Relaxed structures from a DFT study of these cases:
- (cyclopentadienyl)tris(dimethylamido)hafnium adsorbed on a full inhibitor layer of CF3COOH (bound by CF3COOH + OH* → C2O2F3* + H2O; 4.2 per nm²) on amorphous HfO2 with 6.7 OH per nm²
- the reaction [C2F3O2]* + HfCp(NMe2)3 → NMe2* + [C2F3O2]Hf(C5H5)(NMe2)2* (HfCp(NMe2)3 = (cyclopentadienyl)tris(dimethylamido)hafnium) at a full inhibitor layer of CF3COOH (bound by CF3COOH + OH* → C2O2F3* + H2O; 4.2 per nm²) on amorphous HfO2 with 6.7 OH per nm²
- the reaction O-H* + HfCp(NMe2)3 → O-Hf(C5H5)(NMe2)2* + HNMe2 (HfCp(NMe2)3 = (cyclopentadienyl)tris(dimethylamido)hafnium) at a full inhibitor layer of CF3COOH (bound by CF3COOH + OH* → C2O2F3* + H2O; 4.2 per nm²) on amorphous HfO2 with 6.7 OH per nm²
- (cyclopentadienyl)tris(dimethylamido)hafnium adsorbed on a full inhibitor layer of CF3COOH (bound by CF3COOH + OH* → C2O2F3* + H2O; 4.2 per nm²), less one molecule per cell, on amorphous HfO2 with 6.7 OH per nm²
- the reaction O-H* + HfCp(NMe2)3 → O-Hf(C5H5)(NMe2)2* + HNMe2 (HfCp(NMe2)3 = (cyclopentadienyl)tris(dimethylamido)hafnium) at a full inhibitor layer of CF3COOH (bound by CF3COOH + OH* → C2O2F3* + H2O; 4.2 per nm²), less one molecule per cell, on amorphous HfO2 with 6.7 OH per nm²
- the reaction [C2F3O2]* + HfCp(NMe2)3 → NMe2* + [C2F3O2]Hf(C5H5)(NMe2)2* (HfCp(NMe2)3 = (cyclopentadienyl)tris(dimethylamido)hafnium) at a full inhibitor layer of CF3COOH (bound by CF3COOH + OH* → C2O2F3* + H2O; 4.2 per nm²), less one molecule per cell, on amorphous HfO2 with 6.7 OH per nm²

They can include metastable forms and reference structures, such as a clean host or a free molecule. Learned potentials proposed many of the starting structures, and made any amorphous part.

A slab (C19F12H33Hf29N3O67), relaxed in r2SCAN+rVV10 with the first 49 atoms held:
163
Lattice="11.0452 0 0 -0.3012 10.8186 0 0 0 32.5" pbc="T T F"
H 3.936 6.808 6
O 4.147 7.473 6.655
H 0.503 1.544 7.021
H 2.618 3.776 7.005
O 1.034 0.885 7.479
O 1.971 3.436 7.627
H 6.892 8.544 7.691
O 1.544 9.102 7.869
O 9.528 8.735 8.066
Hf 3.057 7.979 8.209
H 4.377 10.627 8.22
O 2.018 6.307 8.3
O 4.565 9.685 8.312
O 6.901 8.257 8.61
Hf -0.088 9.996 8.559
O 10.165 4.413 8.75
Hf 2.333 1.742 8.914
O 4.261 1.958 8.916
Hf 1.026 4.792 8.981
H 6.879 6.044 8.958
O 9.872 0.572 9.287
O 6.962 5.309 9.578
O 7.571 2.533 9.751
Hf 8.725 8.243 9.782
O 1.72 0.124 9.932
Hf 5.617 9.168 10.042
O 1.548 3.061 10.13
Hf 8.717 4.309 10.109
O 3.958 7.954 10.117
Hf 5.618 2.347 10.356
O 9.403 6.454 10.389
O 10.53 9.066 10.431
O 5.564 0.263 10.567
Hf 8.797 1.012 10.78
O 7.66 9.826 10.836
O 0.983 5.385 10.872
O 5.046 4.194 10.951
O 6.887 7.56 10.973
O 9.74 2.813 11.216
Hf 6.206 5.764 11.69
O 1.466 8.172 11.661
Hf 0.733 10.249 11.7
Hf -0.152 6.857 11.828
Hf 0.517 3.438 11.92
O 7.726 4.499 11.956
O 4.279 2.079 12.061
O 6.846 1.814 12.203
Hf 3.387 7.977 12.179
O 5.192 9.052 12.168
O 9.989 0.194 12.236
O 1.028 1.488 12.358
O 4.174 6.129 12.358
O 10.278 5.048 12.582
O 2.812 10.173 12.573
Hf 5.187 0.313 12.684
Hf 4.035 3.959 12.778
O 9.372 8.111 12.794
Hf 7.353 8.709 12.791
O 2.088 4.066 13.23
O 6.793 6.857 13.464
Hf 7.481 3.169 13.551
O 5.806 4.379 13.552
O 6.659 10.457 13.61
O 0.409 9.903 13.691
O 0.401 6.849 13.916
Hf 10.756 1.056 13.993
O -0.031 3.137 14.076
O 8.834 1.757 14.177
O 2.89 8.083 14.206
O 4.334 0.245 14.621
Hf 10.326 5.117 14.561
Hf 10.091 8.613 14.736
Hf 2.229 10.023 14.659
O 3.895 3.13 14.835
O 8.354 4.709 14.758
O 6.456 1.989 14.944
H 5.808 4.93 14.911
O 7.872 8.658 14.95
O 1.649 1.15 15.06
Hf 1.832 3.189 15.125
Hf 7.881 0.302 15.277
Hf 7.547 6.595 15.326
O 9.544 10.511 15.297
Hf 1.781 6.92 15.501
O 9.555 6.795 15.594
O 0.93 4.963 15.732
O 5.998 5.322 15.85
O 3.428 5.848 15.77
O 0.831 8.704 15.812
Hf 4.807 1.664 15.974
O 10.647 2.281 16.479
O 3.163 9.33 16.647
O 6.316 0.102 16.659
O 8.5 1.745 16.934
O 2.935 3.123 17.024
Hf 4.386 4.799 17.023
C 9.558 2.412 17.058
O 5.524 3.024 17.441
F 9.69 4.767 17.395
O 3.755 0.541 17.528
H 6.488 3.076 17.49
O 7.255 7.051 17.463
C 3.462 10.102 17.567
H 6.181 10.779 17.595
O 1.583 6.861 17.701
H 8.712 10.386 17.784
H 0.355 0.322 17.94
H 2.528 2.859 17.858
C 9.477 3.603 18.046
O 5.599 5.848 18.409
C 6.655 6.519 18.419
H 9.315 8.859 18.441
F 8.273 3.718 18.635
O 3.041 5.379 18.577
C 2.035 6.132 18.597
H 0.525 9.647 18.749
C 8.921 9.846 18.727
F 4.044 8.17 18.854
C 3.914 9.497 18.917
C 0.103 10.652 18.927
F 10.407 3.515 19.002
H 7.967 9.684 19.238
F 5.119 10.007 19.257
H 1.104 0.387 19.555
N 9.848 10.571 19.563
H 7.344 1.38 19.723
F 0.018 6.492 19.776
C 7.241 6.732 19.839
F 8.559 6.881 19.799
F 3.06 9.797 19.892
C 1.297 6.181 19.951
F 6.694 7.841 20.369
F 1.368 5.011 20.591
F 6.955 5.704 20.636
F 1.866 7.117 20.727
C 7.579 1.403 20.778
H 0.292 2.49 20.92
H 8.888 3.205 20.954
H 1.927 2.062 21.423
C 8.402 2.365 21.421
Hf 9.667 0.203 21.531
H 0.016 8.872 21.561
H 6.21 10.443 21.587
C 7.139 0.486 21.758
C 0.885 2.145 21.77
H 10.074 7.422 21.793
C 10.348 8.387 22.236
N 0.392 0.879 22.269
H 0.86 2.935 22.536
N 9.173 9.218 22.452
C 8.456 2.048 22.796
H 7.993 7.521 22.859
C 7.689 0.883 23.003
H 2.217 0.244 23.118
H -0.169 8.18 23.179
C 8.217 8.515 23.274
H 7.278 9.06 23.348
C 1.169 0.422 23.399
H 9.011 2.589 23.548
H 0.46 10.312 23.798
H 7.55 0.383 23.949
H 1.175 1.165 24.211
H 8.6 8.352 24.293

A slab (C19F12H33Hf29N3O67), relaxed in r2SCAN+rVV10 with the first 49 atoms held:
163
Lattice="11.0452 0 0 -0.3012 10.8186 0 0 0 32.5" pbc="T T F"
H 3.936 6.808 6
O 4.147 7.473 6.655
H 0.503 1.544 7.021
H 2.618 3.776 7.005
O 1.034 0.885 7.479
O 1.971 3.436 7.627
H 6.892 8.544 7.691
O 1.544 9.102 7.869
O 9.528 8.735 8.066
Hf 3.057 7.979 8.209
H 4.377 10.627 8.22
O 2.018 6.307 8.3
O 4.565 9.685 8.312
O 6.901 8.257 8.61
Hf -0.088 9.996 8.559
O 10.165 4.413 8.75
Hf 2.333 1.742 8.914
O 4.261 1.958 8.916
Hf 1.026 4.792 8.981
H 6.879 6.044 8.958
O 9.872 0.572 9.287
O 6.962 5.309 9.578
O 7.571 2.533 9.751
Hf 8.725 8.243 9.782
O 1.72 0.124 9.932
Hf 5.617 9.168 10.042
O 1.548 3.061 10.13
Hf 8.717 4.309 10.109
O 3.958 7.954 10.117
Hf 5.618 2.347 10.356
O 9.403 6.454 10.389
O 10.53 9.066 10.431
O 5.564 0.263 10.567
Hf 8.797 1.012 10.78
O 7.66 9.826 10.836
O 0.983 5.385 10.872
O 5.046 4.194 10.951
O 6.887 7.56 10.973
O 9.74 2.813 11.216
Hf 6.206 5.764 11.69
O 1.466 8.172 11.661
Hf 0.733 10.249 11.7
Hf -0.152 6.857 11.828
Hf 0.517 3.438 11.92
O 7.726 4.499 11.956
O 4.279 2.079 12.061
O 6.846 1.814 12.203
Hf 3.387 7.977 12.179
O 5.192 9.052 12.168
O 9.991 0.195 12.235
O 1.031 1.488 12.358
O 4.176 6.13 12.36
O 10.276 5.05 12.582
O 2.814 10.174 12.574
Hf 5.183 0.311 12.683
Hf 4.035 3.958 12.778
O 9.371 8.111 12.791
Hf 7.352 8.706 12.792
O 2.09 4.07 13.229
Hf 7.48 3.172 13.548
O 6.793 6.853 13.463
O 5.805 4.376 13.557
O 6.658 10.455 13.609
O 0.411 9.904 13.69
O 0.399 6.852 13.914
Hf 10.757 1.057 13.993
O -0.029 3.138 14.068
O 8.835 1.761 14.177
O 2.89 8.084 14.207
O 4.334 0.25 14.624
Hf 10.328 5.116 14.56
Hf 10.09 8.609 14.732
Hf 2.23 10.023 14.662
O 3.887 3.127 14.833
O 8.357 4.704 14.767
O 6.461 1.996 14.948
H 5.8 4.925 14.939
O 7.873 8.648 14.948
O 1.648 1.149 15.063
Hf 1.832 3.189 15.122
Hf 7.882 0.306 15.27
Hf 7.547 6.588 15.325
O 9.541 10.507 15.288
Hf 1.778 6.922 15.504
O 9.556 6.79 15.596
O 0.938 4.966 15.721
O 3.436 5.874 15.8
O 0.831 8.708 15.809
O 5.993 5.32 15.87
Hf 4.811 1.673 15.972
O 10.642 2.284 16.454
O 6.32 0.104 16.65
O 3.175 9.334 16.66
O 8.52 1.7 16.95
O 2.922 3.151 17.034
C 9.565 2.389 17.061
Hf 4.373 4.819 17.06
O 5.509 3.037 17.446
O 3.772 0.548 17.533
H 6.472 3.098 17.503
F 9.803 4.723 17.474
O 7.276 7.032 17.462
C 3.487 10.109 17.573
H 6.187 10.789 17.587
H 0.363 0.34 17.73
O 1.565 6.894 17.701
H 8.834 10.206 17.706
H 2.497 2.89 17.861
C 9.491 3.557 18.076
O 5.614 5.859 18.433
C 6.708 6.466 18.418
H 9.485 8.734 18.437
H 0.672 9.694 18.498
F 8.255 3.719 18.593
O 3.029 5.437 18.606
C 2.085 6.268 18.637
C 9.074 9.729 18.674
C 0.213 10.673 18.706
F 4 8.178 18.905
C 3.971 9.514 18.92
F 10.347 3.382 19.083
H 8.139 9.581 19.221
F 5.234 9.931 19.175
H 1.222 0.457 19.281
N 10.007 10.523 19.436
H 7.535 1.348 19.574
F 8.736 6.516 19.654
C 7.414 6.543 19.796
F 3.208 9.917 19.926
C 1.48 6.555 20.032
F 0.301 5.921 20.138
F 1.27 7.863 20.181
F 7.066 7.695 20.4
C 7.752 1.311 20.633
F 7.051 5.538 20.586
H 8.63 3.318 21.024
F 2.272 6.139 21.017
H 2.524 1.51 21.101
H 9.869 8.12 21.143
H 1.28 3.612 21.233
H 6.793 10.08 21.228
Hf 10.022 0.423 21.346
C 8.344 2.346 21.392
C 7.526 0.213 21.498
H 1.771 0.024 21.716
N 0.507 1.715 21.732
C 1.825 1.107 21.851
H 10.679 3.625 21.875
C 0.604 3.139 21.961
C 10.025 8.256 22.213
H -0.159 7.636 22.508
N 10.252 9.65 22.512
C 8.474 1.892 22.728
H 9.144 7.852 22.743
C 7.967 0.578 22.794
H 2.266 1.302 22.841
H 1.013 3.359 22.96
H 8.906 2.45 23.546
H 7.637 10.768 23.672
C 10.52 9.858 23.918
H 10.955 0.104 24.133
H 0.395 9.341 24.232
H 9.704 9.483 24.559

A slab (C8F12H10Hf28O67), relaxed in r2SCAN+rVV10 with the first 49 atoms held:
125
Lattice="11.0452 0 0 -0.3012 10.8186 0 0 0 27.5" pbc="T T F"
H 3.936 6.808 6
O 4.147 7.473 6.655
H 0.503 1.544 7.021
H 2.618 3.776 7.005
O 1.034 0.885 7.479
O 1.971 3.436 7.627
H 6.892 8.544 7.691
O 1.544 9.102 7.869
O 9.528 8.735 8.066
Hf 3.057 7.979 8.209
H 4.377 10.627 8.22
O 2.018 6.307 8.3
O 4.565 9.685 8.312
O 6.901 8.257 8.61
Hf -0.088 9.996 8.559
O 10.165 4.413 8.75
Hf 2.333 1.742 8.914
O 4.261 1.958 8.916
Hf 1.026 4.792 8.981
H 6.879 6.044 8.958
O 9.872 0.572 9.287
O 6.962 5.309 9.578
O 7.571 2.533 9.751
Hf 8.725 8.243 9.782
O 1.72 0.124 9.932
Hf 5.617 9.168 10.042
O 1.548 3.061 10.13
Hf 8.717 4.309 10.109
O 3.958 7.954 10.117
Hf 5.618 2.347 10.356
O 9.403 6.454 10.389
O 10.53 9.066 10.431
O 5.564 0.263 10.567
Hf 8.797 1.012 10.78
O 7.66 9.826 10.836
O 0.983 5.385 10.872
O 5.046 4.194 10.951
O 6.887 7.56 10.973
O 9.74 2.813 11.215
Hf 6.206 5.764 11.69
O 1.466 8.172 11.661
Hf 0.733 10.249 11.7
Hf -0.152 6.857 11.828
Hf 0.517 3.438 11.92
O 7.726 4.499 11.956
O 4.279 2.079 12.061
O 6.846 1.814 12.203
Hf 3.387 7.977 12.179
O 5.192 9.052 12.168
O 9.985 0.197 12.241
O 1.027 1.488 12.363
O 4.175 6.13 12.359
O 10.278 5.049 12.585
O 2.813 10.175 12.573
Hf 5.183 0.312 12.681
Hf 4.035 3.958 12.777
O 9.375 8.108 12.786
Hf 7.354 8.713 12.786
O 2.087 4.079 13.228
O 6.788 6.859 13.456
Hf 7.485 3.169 13.552
O 5.806 4.374 13.56
O 6.652 10.459 13.607
O 0.409 9.907 13.692
O 0.4 6.854 13.919
Hf 10.755 1.056 14.004
O -0.027 3.138 14.081
O 8.832 1.751 14.192
O 2.893 8.083 14.206
O 4.342 0.254 14.621
Hf 10.332 5.118 14.563
Hf 10.094 8.607 14.73
Hf 2.233 10.031 14.657
O 3.883 3.104 14.804
O 8.362 4.699 14.771
H 5.801 4.917 14.949
O 7.879 8.659 14.923
O 6.472 2.001 14.964
O 1.648 1.157 15.07
Hf 1.84 3.198 15.123
Hf 7.877 0.29 15.277
Hf 7.543 6.593 15.308
O 9.543 10.501 15.307
Hf 1.79 6.927 15.509
O 9.55 6.789 15.603
O 0.938 4.976 15.732
O 3.445 5.869 15.822
O 0.834 8.706 15.809
O 6.003 5.32 15.875
Hf 4.81 1.687 15.965
O 10.617 2.287 16.485
O 3.166 9.348 16.628
O 6.312 0.085 16.679
O 8.522 1.616 16.993
O 2.939 3.199 17.031
C 9.546 2.34 17.104
Hf 4.406 4.858 17.102
O 7.184 7.202 17.358
O 3.732 0.57 17.494
O 5.502 3.048 17.454
H 6.464 3.113 17.522
C 3.447 10.131 17.545
H 6.533 0.107 17.616
F 9.875 4.634 17.683
O 1.592 6.915 17.718
H 2.527 2.924 17.859
C 9.441 3.46 18.177
C 6.652 6.71 18.376
O 5.692 5.914 18.454
F 8.173 3.66 18.593
O 3.078 5.494 18.642
C 2.08 6.266 18.652
F 4.228 8.257 18.802
C 3.821 9.53 18.916
F 10.179 3.163 19.248
F 4.81 10.227 19.487
C 7.289 7.168 19.712
F 2.76 9.555 19.727
F 8.566 6.767 19.75
F 7.264 8.506 19.784
C 1.398 6.39 20.035
F 0.451 7.319 20.042
F 0.84 5.21 20.353
F 6.654 6.673 20.767
F 2.303 6.691 20.973

A slab (C8F12H10Hf28O67), relaxed in r2SCAN+rVV10 with the first 49 atoms held:
125
Lattice="11.0452 0 0 -0.3012 10.8186 0 0 0 27.5" pbc="T T F"
H 3.936 6.808 6
O 4.147 7.473 6.655
H 0.503 1.544 7.021
H 2.618 3.776 7.005
O 1.034 0.885 7.479
O 1.971 3.436 7.627
H 6.892 8.544 7.691
O 1.544 9.102 7.869
O 9.528 8.735 8.066
Hf 3.057 7.979 8.209
H 4.377 10.627 8.22
O 2.018 6.307 8.3
O 4.565 9.685 8.312
O 6.901 8.257 8.61
Hf -0.088 9.996 8.559
O 10.165 4.413 8.75
Hf 2.333 1.742 8.914
O 4.261 1.958 8.916
Hf 1.026 4.792 8.981
H 6.879 6.044 8.958
O 9.872 0.572 9.287
O 6.962 5.309 9.578
O 7.571 2.533 9.751
Hf 8.725 8.243 9.782
O 1.72 0.124 9.932
Hf 5.617 9.168 10.042
O 1.548 3.061 10.13
Hf 8.717 4.309 10.109
O 3.958 7.954 10.117
Hf 5.618 2.347 10.356
O 9.403 6.454 10.389
O 10.53 9.066 10.431
O 5.564 0.263 10.567
Hf 8.797 1.012 10.78
O 7.66 9.826 10.836
O 0.983 5.385 10.872
O 5.046 4.194 10.951
O 6.887 7.56 10.973
O 9.74 2.813 11.215
Hf 6.206 5.764 11.69
O 1.466 8.172 11.661
Hf 0.733 10.249 11.7
Hf -0.152 6.857 11.828
Hf 0.517 3.438 11.92
O 7.726 4.499 11.956
O 4.279 2.079 12.061
O 6.846 1.814 12.203
Hf 3.387 7.977 12.179
O 5.192 9.052 12.168
O 9.987 0.196 12.242
O 1.028 1.488 12.362
O 4.175 6.132 12.359
O 10.274 5.048 12.575
O 2.815 10.173 12.577
Hf 5.183 0.312 12.683
Hf 4.032 3.958 12.776
O 9.377 8.106 12.788
Hf 7.355 8.714 12.786
O 2.083 4.087 13.23
O 6.79 6.86 13.454
Hf 7.481 3.169 13.553
O 5.803 4.378 13.56
O 6.652 10.459 13.611
O 0.411 9.904 13.694
O 0.399 6.85 13.918
Hf 10.756 1.055 14.005
O -0.029 3.138 14.076
O 8.832 1.754 14.192
O 2.889 8.078 14.213
O 4.343 0.255 14.625
Hf 10.327 5.116 14.552
Hf 10.092 8.607 14.733
Hf 2.235 10.028 14.658
O 3.879 3.095 14.787
O 8.36 4.701 14.767
H 5.791 4.937 14.937
O 7.884 8.656 14.921
O 6.472 2.003 14.967
O 1.651 1.158 15.066
Hf 1.839 3.2 15.121
Hf 7.875 0.297 15.281
Hf 7.545 6.597 15.307
O 9.541 10.501 15.306
Hf 1.775 6.921 15.512
O 9.553 6.783 15.611
O 0.912 4.965 15.742
O 3.42 5.84 15.812
O 0.831 8.702 15.815
O 5.99 5.346 15.864
Hf 4.803 1.694 15.968
O 10.636 2.259 16.469
O 3.157 9.358 16.643
O 6.307 0.095 16.683
O 8.543 1.603 17.002
O 2.965 3.182 17.022
C 9.586 2.302 17.12
Hf 4.409 4.869 17.101
O 7.162 7.25 17.341
O 5.531 3.076 17.432
H 6.494 3.164 17.435
O 3.721 0.585 17.496
H 6.527 0.104 17.621
C 3.422 10.146 17.559
O 1.557 6.872 17.722
H 2.561 2.899 17.85
F 8.391 4.173 17.991
C 9.467 3.373 18.239
F 10.538 4.164 18.304
O 5.647 5.99 18.438
C 6.578 6.822 18.357
O 3.054 5.459 18.637
C 2.023 6.186 18.642
F 4.099 8.271 18.871
C 3.75 9.563 18.948
F 9.278 2.812 19.434
F 4.765 10.228 19.513
F 7.331 8.705 19.587
C 7.11 7.39 19.697
F 2.683 9.664 19.743
F 0.088 6.774 19.908
C 1.298 6.238 20.009
F 8.273 6.789 19.98
F 1.182 5.009 20.524
F 6.266 7.182 20.699
F 2.025 6.979 20.859

A slab (C8F12H10Hf28O67), relaxed in r2SCAN+rVV10 with the first 49 atoms held:
125
Lattice="11.0452 0 0 -0.3012 10.8186 0 0 0 27.5" pbc="T T F"
H 3.936 6.808 6
O 4.147 7.473 6.655
H 0.503 1.544 7.021
H 2.618 3.776 7.005
O 1.034 0.885 7.479
O 1.971 3.436 7.627
H 6.892 8.544 7.691
O 1.544 9.102 7.869
O 9.528 8.735 8.066
Hf 3.057 7.979 8.209
H 4.377 10.627 8.22
O 2.018 6.307 8.3
O 4.565 9.685 8.312
O 6.901 8.257 8.61
Hf -0.088 9.996 8.559
O 10.165 4.413 8.75
Hf 2.333 1.742 8.914
O 4.261 1.958 8.916
Hf 1.026 4.792 8.981
H 6.879 6.044 8.958
O 9.872 0.572 9.287
O 6.962 5.309 9.578
O 7.571 2.533 9.751
Hf 8.725 8.243 9.782
O 1.72 0.124 9.932
Hf 5.617 9.168 10.042
O 1.548 3.061 10.13
Hf 8.717 4.309 10.109
O 3.958 7.954 10.117
Hf 5.618 2.347 10.356
O 9.403 6.454 10.389
O 10.53 9.066 10.431
O 5.564 0.263 10.567
Hf 8.797 1.012 10.78
O 7.66 9.826 10.836
O 0.983 5.385 10.872
O 5.046 4.194 10.951
O 6.887 7.56 10.973
O 9.74 2.813 11.215
Hf 6.206 5.764 11.69
O 1.466 8.172 11.661
Hf 0.733 10.249 11.7
Hf -0.152 6.857 11.828
Hf 0.517 3.438 11.92
O 7.726 4.499 11.956
O 4.279 2.079 12.061
O 6.846 1.814 12.203
Hf 3.387 7.977 12.179
O 5.192 9.052 12.168
O 9.984 0.196 12.242
O 1.027 1.488 12.362
O 4.175 6.131 12.359
O 10.276 5.049 12.577
O 2.813 10.174 12.576
Hf 5.183 0.313 12.683
Hf 4.033 3.958 12.776
O 9.375 8.106 12.787
Hf 7.354 8.715 12.787
O 2.084 4.084 13.227
O 6.79 6.859 13.456
Hf 7.482 3.169 13.554
O 5.804 4.377 13.56
O 6.652 10.46 13.612
O 0.409 9.905 13.693
O 0.396 6.854 13.92
Hf 10.754 1.054 14.004
O -0.03 3.138 14.076
O 8.831 1.753 14.194
O 2.889 8.08 14.21
O 4.341 0.254 14.623
Hf 10.328 5.118 14.554
Hf 10.091 8.606 14.733
Hf 2.233 10.029 14.658
O 3.879 3.097 14.79
O 8.363 4.697 14.772
H 5.793 4.928 14.941
O 7.882 8.658 14.921
O 6.47 2.003 14.965
O 1.646 1.156 15.068
Hf 1.838 3.199 15.12
Hf 7.876 0.296 15.283
Hf 7.542 6.594 15.308
O 9.541 10.502 15.308
Hf 1.78 6.924 15.511
O 9.55 6.784 15.612
O 0.923 4.969 15.732
O 3.429 5.852 15.816
O 0.832 8.705 15.813
O 5.993 5.335 15.868
Hf 4.803 1.691 15.967
O 10.625 2.284 16.48
O 3.16 9.352 16.638
O 6.308 0.094 16.683
O 8.532 1.617 17.002
O 2.954 3.185 17.021
C 9.562 2.337 17.11
Hf 4.406 4.865 17.102
O 7.152 7.249 17.339
O 5.516 3.066 17.44
O 3.722 0.578 17.494
H 6.479 3.153 17.462
H 6.527 0.109 17.621
C 3.425 10.139 17.556
O 1.554 6.872 17.717
H 2.549 2.903 17.85
F 8.246 4.109 18.043
F 10.395 4.35 18.124
C 9.422 3.44 18.197
O 5.649 5.979 18.441
C 6.58 6.811 18.358
O 3.048 5.458 18.637
C 2.017 6.184 18.637
F 4.101 8.26 18.863
C 3.76 9.553 18.942
F 9.423 2.912 19.423
F 4.783 10.213 19.499
F 7.375 8.671 19.595
C 7.129 7.361 19.697
F 2.699 9.659 19.746
F 0.106 6.832 19.91
C 1.282 6.224 19.999
F 8.282 6.735 19.972
F 1.087 4.979 20.454
F 6.286 7.163 20.703
F 2.039 6.881 20.889

A slab (C19F12H33Hf29N3O67), relaxed in r2SCAN+rVV10 with the first 49 atoms held:
163
Lattice="11.0452 0 0 -0.3012 10.8186 0 0 0 32.5" pbc="T T F"
H 3.936 6.808 6
O 4.147 7.473 6.655
H 0.503 1.544 7.021
H 2.618 3.776 7.005
O 1.034 0.885 7.479
O 1.971 3.436 7.627
H 6.892 8.544 7.691
O 1.544 9.102 7.869
O 9.528 8.735 8.066
Hf 3.057 7.979 8.209
H 4.377 10.627 8.22
O 2.018 6.307 8.3
O 4.565 9.685 8.312
O 6.901 8.257 8.61
Hf -0.088 9.996 8.559
O 10.165 4.413 8.75
Hf 2.333 1.742 8.914
O 4.261 1.958 8.916
Hf 1.026 4.792 8.981
H 6.879 6.044 8.958
O 9.872 0.572 9.287
O 6.962 5.309 9.578
O 7.571 2.533 9.751
Hf 8.725 8.243 9.782
O 1.72 0.124 9.932
Hf 5.617 9.168 10.042
O 1.548 3.061 10.13
Hf 8.717 4.309 10.109
O 3.958 7.954 10.117
Hf 5.618 2.347 10.356
O 9.403 6.454 10.389
O 10.53 9.066 10.431
O 5.564 0.263 10.567
Hf 8.797 1.012 10.78
O 7.66 9.826 10.836
O 0.983 5.385 10.872
O 5.046 4.194 10.951
O 6.887 7.56 10.973
O 9.74 2.813 11.216
Hf 6.206 5.764 11.69
O 1.466 8.172 11.661
Hf 0.733 10.249 11.7
Hf -0.152 6.857 11.828
Hf 0.517 3.438 11.92
O 7.726 4.499 11.956
O 4.279 2.079 12.061
O 6.846 1.814 12.203
Hf 3.387 7.977 12.179
O 5.192 9.052 12.168
O 9.988 0.217 12.243
O 4.176 6.147 12.349
O 1.037 1.495 12.382
O 10.28 5.045 12.599
O 2.813 10.191 12.578
Hf 5.164 0.312 12.667
Hf 4.012 3.965 12.732
O 9.361 8.112 12.771
Hf 7.334 8.703 12.815
O 2.065 4.146 13.213
O 6.766 6.835 13.469
Hf 7.452 3.193 13.556
O 5.774 4.381 13.57
O 6.628 10.468 13.647
O 0.391 9.916 13.689
O 0.391 6.861 13.921
Hf 10.749 1.064 14.015
O 0.006 3.133 14.114
O 8.817 1.773 14.21
O 2.899 8.102 14.21
O 3.83 2.893 14.501
O 4.341 0.269 14.649
Hf 10.381 5.106 14.574
Hf 10.063 8.579 14.719
Hf 2.198 10.044 14.656
O 8.383 4.678 14.77
O 7.869 8.59 14.916
O 1.646 1.151 15.121
O 6.481 2.125 15.09
Hf 1.934 3.196 15.107
H 5.714 4.794 15.178
Hf 7.869 0.328 15.298
Hf 7.524 6.5 15.316
O 9.507 10.487 15.284
Hf 1.81 6.962 15.542
O 9.532 6.754 15.592
O 1.054 4.985 15.704
O 0.813 8.72 15.791
Hf 4.743 1.742 15.894
O 5.981 5.142 16.081
O 3.507 6.155 16.151
O 10.598 2.294 16.521
O 3.073 9.47 16.636
O 6.298 0.112 16.689
O 3.445 3.289 16.833
O 8.539 1.551 17.062
C 9.514 2.35 17.108
O 7.315 7.19 17.349
Hf 4.349 4.991 17.412
O 3.849 0.639 17.543
C 3.522 10.203 17.524
H 6.566 0.207 17.609
F 9.99 4.64 17.62
O 1.349 6.964 17.692
C 9.296 3.571 18.043
F 8.002 3.946 18.098
F 4.838 8.427 18.312
C 6.811 6.834 18.432
H 1.373 1.024 18.533
O 5.896 6.016 18.641
C 1.933 6.581 18.715
C 4.107 9.459 18.734
H 3.102 2.395 18.811
O 3.035 5.985 18.835
H 1.211 3.663 18.982
O 4.879 3.62 19.157
H 7.284 1.787 19.3
F 9.695 3.294 19.292
H 5.75 3.983 19.36
F 7.998 8.656 19.423
C 1.777 1.072 19.549
F 3.146 8.98 19.538
F 4.894 10.255 19.464
N 2.641 2.263 19.712
C 7.422 7.487 19.698
H 2.331 0.165 19.771
C 1.785 3.452 19.891
C 1.135 6.856 20.019
F 0.54 8.05 19.978
F 0.175 5.922 20.144
H 0.944 1.133 20.244
H 2.398 4.304 20.153
F 8.353 6.66 20.203
C 7.069 1.939 20.348
H 7.33 4.149 20.607
F 6.492 7.69 20.638
H 1.083 3.274 20.705
H 4.602 5.486 20.887
C 7.092 3.183 21.032
Hf 4.655 2.415 21.077
F 1.903 6.807 21.108
H 6.401 10.703 21.094
C 6.754 0.942 21.29
C 4.513 5.311 21.958
N 3.713 0.893 22.126
H 1.664 0.315 22.185
H 1.954 2.07 22.252
N 4.051 3.962 22.252
H 3.146 9.625 22.288
H 4.828 10.147 22.301
C 6.795 2.945 22.389
H 5.491 5.519 22.426
H 3.808 6.049 22.354
C 6.567 1.566 22.549
C 2.339 1.098 22.561
C 3.829 10.417 22.63
H 6.721 3.696 23.161
H 6.295 1.073 23.468
H 2.274 1.061 23.659
C 3.791 3.849 23.675
H 3.813 10.39 23.732
H 3.556 2.825 23.956
H 2.951 4.494 23.97
H 4.664 4.168 24.267
